Relaxed structures from a DFT study of SiMe3F adsorbed on TiN(111), with a full layer of NH in the places of the next N

They can include metastable forms and reference structures, such as a clean host or a free molecule. Learned potentials proposed many of the starting structures, and made any amorphous part.

A slab (C3FH21N48O12SiTi48), relaxed in r2SCAN+rVV10 with the first 48 atoms held:
134
Lattice="10.3475 0 0 -5.1737 8.9612 0 0 0 31" pbc="T T F"
O 1.725 0 5
O 6.898 0 5
O -0.862 1.494 5
O 4.311 1.494 5
O 1.725 2.987 5
O 6.898 2.987 5
O -0.862 4.481 5
O 4.311 4.481 5
O -3.449 5.974 5
O 1.725 5.974 5
O -0.862 7.468 5
O 4.311 7.468 5
Ti 3.449 0 5.95
Ti 8.623 0 5.95
Ti 0.862 1.494 5.95
Ti 6.036 1.494 5.95
Ti -1.725 2.987 5.95
Ti 3.449 2.987 5.95
Ti 0.862 4.481 5.95
Ti 6.036 4.481 5.95
Ti -1.725 5.974 5.95
Ti 3.449 5.974 5.95
Ti -4.311 7.468 5.95
Ti 0.862 7.468 5.95
N 0 0 7.17
N 5.174 0 7.17
N 2.587 1.494 7.17
N 7.761 1.494 7.17
N 0 2.987 7.17
N 5.174 2.987 7.17
N -2.587 4.481 7.17
N 2.587 4.481 7.17
N 0 5.974 7.17
N 5.174 5.974 7.17
N -2.587 7.468 7.17
N 2.587 7.468 7.17
Ti 1.725 0 8.389
Ti 6.898 0 8.389
Ti -0.862 1.494 8.389
Ti 4.311 1.494 8.389
Ti 1.725 2.987 8.389
Ti 6.898 2.987 8.389
Ti -0.862 4.481 8.389
Ti 4.311 4.481 8.389
Ti -3.449 5.974 8.389
Ti 1.725 5.974 8.389
Ti -0.862 7.468 8.389
Ti 4.311 7.468 8.389
N 3.449 0 9.61
N 8.623 0.001 9.61
N 0.862 1.494 9.61
N 6.037 1.495 9.611
N -1.725 2.988 9.612
N 3.45 2.988 9.61
N 0.862 4.481 9.611
N 6.037 4.481 9.612
N -1.725 5.974 9.612
N 3.45 5.974 9.61
N -4.311 7.467 9.611
N 0.862 7.468 9.61
Ti 0 0.001 10.832
Ti 5.174 0.001 10.833
Ti 2.587 1.495 10.831
Ti 7.76 1.493 10.836
Ti 0.002 2.989 10.836
Ti 5.174 2.987 10.836
Ti -2.586 4.481 10.843
Ti 2.588 4.482 10.832
Ti 0.002 5.975 10.836
Ti 5.174 5.976 10.836
Ti -2.587 7.47 10.836
Ti 2.588 7.468 10.831
N 1.725 0 12.05
N 6.898 0.001 12.05
N -0.862 1.494 12.05
N 4.312 1.494 12.05
N 1.724 2.988 12.05
N 4.311 4.481 12.05
N 1.724 5.974 12.05
N 4.312 7.468 12.05
N 6.898 2.986 12.056
N -0.861 4.481 12.056
N -3.449 5.975 12.056
N -0.862 7.469 12.05
Ti 3.456 0.009 13.279
Ti 0.867 1.49 13.278
Ti 6.041 1.503 13.291
Ti -1.72 2.987 13.29
Ti 3.444 2.992 13.278
Ti 0.858 4.484 13.29
Ti 6.034 4.485 13.29
Ti -1.72 5.982 13.29
Ti 3.444 5.976 13.279
Ti -4.306 7.466 13.29
Ti 0.866 7.478 13.279
Ti 3.456 8.96 13.279
N 5.175 0.003 14.357
N 2.587 1.494 14.354
N 7.764 1.492 14.356
N 0.001 2.983 14.356
N 5.17 2.989 14.356
N -2.586 4.481 14.35
N 2.585 4.481 14.357
N 0.001 5.979 14.356
N 5.17 5.973 14.356
N -2.583 7.472 14.356
N 2.587 7.469 14.355
N -5.172 8.96 14.357
H 5.174 0 15.372
H 7.784 1.428 15.368
H 2.581 1.485 15.369
H 0.033 2.924 15.368
H 5.103 2.975 15.368
H 2.573 4.472 15.372
H 7.755 4.471 15.362
H 0.032 6.017 15.369
H 5.105 5.971 15.368
H -2.565 7.518 15.369
H 2.582 7.459 15.369
H 5.173 8.944 15.372
H 6.831 2.892 16.66
H -0.76 4.459 16.657
H -3.497 6.062 16.658
C 6.854 2.948 17.753
C -0.818 4.452 17.75
C -3.459 6.017 17.75
H 7.339 2.043 18.126
H 5.822 2.947 18.111
H -0.3 3.559 18.109
H -0.276 5.326 18.122
H 5.863 6.051 18.124
H -2.943 6.913 18.106
Si 7.758 4.473 18.312
F 7.759 4.474 19.92

A slab (C3FH21N48O12SiTi48), relaxed in rev-vdW-DF2 with the first 48 atoms held:
134
Lattice="10.362 0 0 -5.181 8.9737 0 0 0 31.0434" pbc="T T F"
O 1.727 0 5.007
O 6.908 0 5.007
O -0.863 1.496 5.007
O 4.317 1.496 5.007
O 1.727 2.991 5.007
O 6.908 2.991 5.007
O -0.863 4.487 5.007
O 4.317 4.487 5.007
O -3.454 5.982 5.007
O 1.727 5.982 5.007
O -0.863 7.479 5.007
O 4.317 7.479 5.007
Ti 3.454 0 5.958
Ti 8.635 0 5.958
Ti 0.863 1.496 5.958
Ti 6.045 1.496 5.958
Ti -1.727 2.991 5.958
Ti 3.454 2.991 5.958
Ti 0.863 4.487 5.958
Ti 6.045 4.487 5.958
Ti -1.727 5.982 5.958
Ti 3.454 5.982 5.958
Ti -4.317 7.479 5.958
Ti 0.863 7.479 5.958
N 0 0 7.18
N 5.181 0 7.18
N 2.591 1.496 7.18
N 7.772 1.496 7.18
N 0 2.991 7.18
N 5.181 2.991 7.18
N -2.591 4.487 7.18
N 2.591 4.487 7.18
N 0 5.982 7.18
N 5.181 5.982 7.18
N -2.591 7.479 7.18
N 2.591 7.479 7.18
Ti 1.727 0 8.401
Ti 6.908 0 8.401
Ti -0.863 1.496 8.401
Ti 4.317 1.496 8.401
Ti 1.727 2.991 8.401
Ti 6.908 2.991 8.401
Ti -0.863 4.487 8.401
Ti 4.317 4.487 8.401
Ti -3.454 5.982 8.401
Ti 1.727 5.982 8.401
Ti -0.863 7.479 8.401
Ti 4.317 7.479 8.401
N 3.453 0 9.624
N 8.636 0 9.624
N 0.864 1.495 9.624
N 6.045 1.496 9.623
N -1.727 2.992 9.623
N 3.454 2.992 9.623
N 0.864 4.487 9.623
N 6.045 4.488 9.624
N -1.728 5.984 9.624
N 3.455 5.984 9.624
N -4.317 7.479 9.625
N 0.863 7.479 9.623
Ti 5.183 0.002 10.848
Ti 7.772 1.498 10.848
Ti 0 2.994 10.848
Ti 5.182 2.991 10.848
Ti 2.59 4.487 10.848
Ti 0.002 5.984 10.848
Ti 0.001 0.002 10.856
Ti 2.592 1.498 10.851
Ti -2.59 4.488 10.851
Ti 5.182 5.984 10.856
Ti -2.59 7.48 10.856
Ti 2.591 7.48 10.851
N 1.727 0 12.073
N 6.908 0.001 12.066
N -0.863 1.496 12.066
N 4.319 1.497 12.066
N 1.727 2.993 12.066
N 6.908 2.991 12.066
N -0.862 4.487 12.066
N 4.318 4.488 12.066
N -3.454 5.984 12.072
N 1.726 5.983 12.066
N -0.863 7.479 12.066
N 4.319 7.479 12.072
Ti 3.455 0.009 13.299
Ti 8.632 -0.001 13.299
Ti 0.871 1.501 13.298
Ti 6.046 1.499 13.299
Ti -1.72 2.985 13.293
Ti 3.461 3.003 13.294
Ti 0.865 4.489 13.299
Ti 6.052 4.488 13.3
Ti -1.726 5.979 13.298
Ti 3.451 5.99 13.298
Ti -4.316 7.482 13.322
Ti 0.855 7.481 13.294
N -0.001 0.004 14.382
N 5.179 0.001 14.383
N 2.594 1.502 14.378
N 7.773 1.494 14.383
N 0.001 2.99 14.383
N 5.183 2.994 14.383
N -2.587 4.483 14.378
N 2.592 4.49 14.383
N -0.002 5.983 14.383
N 5.179 5.98 14.382
N -2.587 7.479 14.382
N 2.585 7.479 14.378
H 10.322 0.061 15.402
H 2.619 1.546 15.4
H 7.763 1.488 15.407
H -0.002 2.988 15.407
H 5.181 2.981 15.407
H 7.802 4.422 15.399
H 2.582 4.482 15.407
H 5.133 5.914 15.401
H -0.003 5.971 15.407
H -2.517 7.465 15.402
H 2.523 7.472 15.4
H -0.002 8.971 15.407
H 1.818 0.067 16.708
H 6.922 5.855 16.705
H 4.21 7.518 16.726
C 1.829 0 17.808
C 6.88 5.889 17.806
C 4.274 7.544 17.826
H -2.302 8.93 18.136
H 1.386 0.924 18.209
H 6.325 5.003 18.152
H -2.453 5.816 18.189
H 3.701 6.691 18.22
H 3.788 8.469 18.173
Si -4.303 7.468 18.374
F -4.292 7.467 20

A slab (C3FH21N48O12SiTi48), relaxed in vdW-DF2 with the first 48 atoms held:
134
Lattice="10.6041 0 0 -5.3021 9.1834 0 0 0 31.7688" pbc="T T F"
O 1.768 0 5.124
O 7.069 0 5.124
O -0.883 1.531 5.124
O 4.418 1.531 5.124
O 1.768 3.061 5.124
O 7.069 3.061 5.124
O -0.883 4.592 5.124
O 4.418 4.592 5.124
O -3.535 6.122 5.124
O 1.768 6.122 5.124
O -0.883 7.653 5.124
O 4.418 7.653 5.124
Ti 3.534 0 6.098
Ti 8.837 0 6.098
Ti 0.883 1.531 6.098
Ti 6.186 1.531 6.098
Ti -1.768 3.061 6.098
Ti 3.534 3.061 6.098
Ti 0.883 4.592 6.098
Ti 6.186 4.592 6.098
Ti -1.768 6.122 6.098
Ti 3.534 6.122 6.098
Ti -4.418 7.653 6.098
Ti 0.883 7.653 6.098
N 0 0 7.348
N 5.302 0 7.348
N 2.651 1.531 7.348
N 7.953 1.531 7.348
N 0 3.061 7.348
N 5.302 3.061 7.348
N -2.651 4.592 7.348
N 2.651 4.592 7.348
N 0 6.122 7.348
N 5.302 6.122 7.348
N -2.651 7.653 7.348
N 2.651 7.653 7.348
Ti 1.768 0 8.597
Ti 7.069 0 8.597
Ti -0.883 1.531 8.597
Ti 4.418 1.531 8.597
Ti 1.768 3.061 8.597
Ti 7.069 3.061 8.597
Ti -0.883 4.592 8.597
Ti 4.418 4.592 8.597
Ti -3.535 6.122 8.597
Ti 1.768 6.122 8.597
Ti -0.883 7.653 8.597
Ti 4.418 7.653 8.597
N 3.534 0 9.848
N 8.838 0 9.848
N 0.884 1.53 9.848
N 6.186 1.531 9.847
N -1.767 3.062 9.847
N 3.535 3.062 9.847
N 0.884 4.592 9.847
N 6.186 4.593 9.848
N -1.768 6.123 9.848
N 3.535 6.123 9.848
N -4.418 7.653 9.849
N 0.884 7.653 9.847
Ti 0.001 0.001 11.107
Ti 5.305 0.002 11.1
Ti 2.652 1.532 11.103
Ti 7.953 1.533 11.1
Ti 0 3.064 11.101
Ti 5.302 3.061 11.101
Ti -2.65 4.592 11.103
Ti 2.651 4.592 11.101
Ti 0.002 6.124 11.1
Ti 5.303 6.124 11.108
Ti -2.65 7.654 11.108
Ti 2.651 7.654 11.103
N 1.767 0 12.35
N 7.069 0.001 12.345
N -0.884 1.532 12.344
N 4.419 1.531 12.345
N 1.767 3.062 12.345
N 7.069 3.061 12.345
N -0.883 4.592 12.345
N 4.418 4.591 12.344
N -3.535 6.123 12.35
N 1.767 6.122 12.345
N -0.883 7.653 12.344
N 4.419 7.653 12.35
Ti 3.535 0.009 13.613
Ti 8.834 -0.001 13.612
Ti 0.891 1.536 13.613
Ti 6.187 1.534 13.614
Ti -1.761 3.056 13.611
Ti 3.541 3.072 13.612
Ti 0.885 4.595 13.614
Ti 6.193 4.593 13.613
Ti -1.767 6.12 13.612
Ti 3.532 6.129 13.613
Ti -4.417 7.656 13.633
Ti 0.876 7.656 13.611
N -0.001 0.003 14.695
N 5.3 0 14.696
N 2.654 1.536 14.691
N 7.954 1.529 14.696
N 0.001 3.06 14.696
N 5.303 3.063 14.696
N -2.649 4.588 14.692
N 2.652 4.594 14.696
N -0.002 6.122 14.696
N 5.3 6.12 14.695
N -2.648 7.653 14.695
N 2.646 7.653 14.691
H 10.571 0.048 15.711
H 7.948 1.525 15.716
H 2.669 1.562 15.71
H -0.001 3.059 15.716
H 5.302 3.055 15.715
H 2.645 4.589 15.715
H 7.971 4.552 15.71
H -0.002 6.115 15.715
H 5.27 6.067 15.711
H -2.594 7.648 15.711
H 2.607 7.649 15.71
H -0.002 9.182 15.716
H 1.813 0.084 17.132
H 7.113 6.043 17.136
H 4.322 7.655 17.134
C 1.78 0.03 18.225
C -3.522 6.101 18.229
C 4.386 7.658 18.226
H 2.81 0.046 18.593
H 1.278 0.93 18.59
H 6.581 5.201 18.598
H -2.492 6.086 18.596
H 3.857 6.774 18.596
H 3.858 8.543 18.592
Si -4.421 7.658 18.785
F -4.421 7.66 20.425
